Relaxed point defects in HgCdTeS (R3m)

Each is one defect in a periodic cell, named by the atoms that it adds and removes. Nearby atoms may have rearranged, and its site needn't be the most stable one. Unless it was free, the lattice is the bulk crystal's, which may come from another functional.

One interstitial Cl atom (Cd12ClHg12S12Te12, charge -1), relaxed in r2SCAN+rVV10:
49
Lattice="-8.7535 2.5269 -7.1701 -2.1884 -8.8442 -7.1701 -10.9419 1.2635 7.1701" pbc="T T T"
S -10.96 -6.328 -11.785
Cd -10.854 -3.835 -11.172
Te -4.373 -7.596 -8.329
Te -10.986 -3.738 -8.328
Te -8.766 0.016 -8.33
Te -15.334 -3.864 -8.222
Te -6.621 -3.823 -8.237
Hg -8.901 -5.137 -7.222
Hg -15.333 -1.278 -7.17
Hg -17.532 -5.076 -7.092
Hg -13.127 -5.031 -7.104
Hg -10.92 -1.245 -7.105
S -8.981 -5.184 -4.705
S -4.165 -5.156 -4.738
S -6.547 -1.026 -4.74
S -13.188 -5.052 -4.559
S -17.482 -4.984 -4.551
S -19.626 -1.28 -4.556
S -10.908 -1.263 -4.564
S -15.269 -1.234 -4.574
S -13.113 2.558 -4.564
Cd -15.359 -6.348 -3.977
Cd -6.571 -6.271 -4.004
Cd -13.107 -2.521 -3.96
Cd -8.718 -2.55 -3.998
Cd -4.399 -2.537 -4.018
Cd -15.302 1.283 -3.96
Cd -6.556 1.364 -4.005
Cd -11.056 -6.381 -3.949
Cd -17.425 -2.478 -3.886
Cd -10.944 1.263 -3.937
Cl -6.567 -3.79 -3.251
Te -6.543 1.203 -1.16
Te -10.936 -6.314 -1.099
Te -13.101 -2.515 -1.142
Te -4.316 -2.494 -1.058
Te -15.292 1.282 -1.141
Te -10.882 1.3 -1.106
Te -8.819 -2.503 -1.048
Hg -15.312 -3.798 -0.071
Hg -17.51 0.009 -0.072
Hg -13.096 0.018 -0.04
Hg -0.005 0 0.001
Hg -10.969 -3.802 0.071
Hg -8.732 -0.004 0.072
Hg -4.354 0.01 0.065
S -13.141 -0.008 2.521
S -8.781 -0.049 2.615
Cd -10.988 -1.288 3.192

One interstitial Cl atom (Cd12ClHg12S12Te12, charge +1), relaxed in r2SCAN+rVV10:
49
Lattice="-8.7535 2.5269 -7.1701 -2.1884 -8.8442 -7.1701 -10.9419 1.2635 7.1701" pbc="T T T"
Cl -11.935 -5.972 -12.381
Cd -10.809 -3.999 -10.999
S -9.98 -6.761 -10.155
Te -4.653 -7.256 -8.533
Te -15.394 -3.805 -8.371
Te -6.656 -3.867 -8.319
Te -8.693 -7.297 -8.18
Te -11.116 -3.627 -8.22
Te -8.627 -0.077 -8.22
Hg -17.677 -5.167 -7.49
Hg -13.281 -5.13 -7.236
Hg -10.939 -1.067 -7.079
Hg -4.417 -4.859 -6.987
Hg -8.992 -4.728 -6.965
S -17.298 -5.064 -4.892
S -13.057 -5.072 -4.673
S -6.456 -1.462 -4.683
S -19.681 -1.377 -4.6
S -15.344 -1.304 -4.626
S -11.003 -1.213 -4.551
S -4.273 -5.137 -4.529
S -8.732 -4.944 -4.477
Cd -6.067 0.984 -4.363
Cd -15.211 -6.37 -4.164
Cd -6.538 -6.269 -4.02
Cd -17.493 -2.639 -3.991
Cd -13.166 -2.577 -4.031
Cd -4.271 -2.645 -3.974
Cd -15.488 1.198 -3.972
Cd -10.899 -6.271 -3.899
Cd -8.777 -2.399 -3.885
Cd -11.388 1.264 -3.91
Te -13.194 -2.536 -1.172
Te -15.069 1.132 -1.172
Te -10.746 1.23 -1.177
Te -11.024 -6.161 -1.081
Te -4.469 -2.611 -1.148
Te -8.755 -2.321 -1.056
Hg -17.252 -0.088 -0.089
Hg -6.743 -3.879 0.005
Hg -10.958 -3.588 0.041
Hg -4.097 -0.173 -0.047
Hg -12.794 -0.07 0.057
Hg -8.491 0.152 0.241
S -4.675 0.086 2.421
S -13.072 -0.072 2.586
S -8.877 0.014 2.719
Cd -10.989 -1.424 3.3
Hg -11.231 1.331 6.232
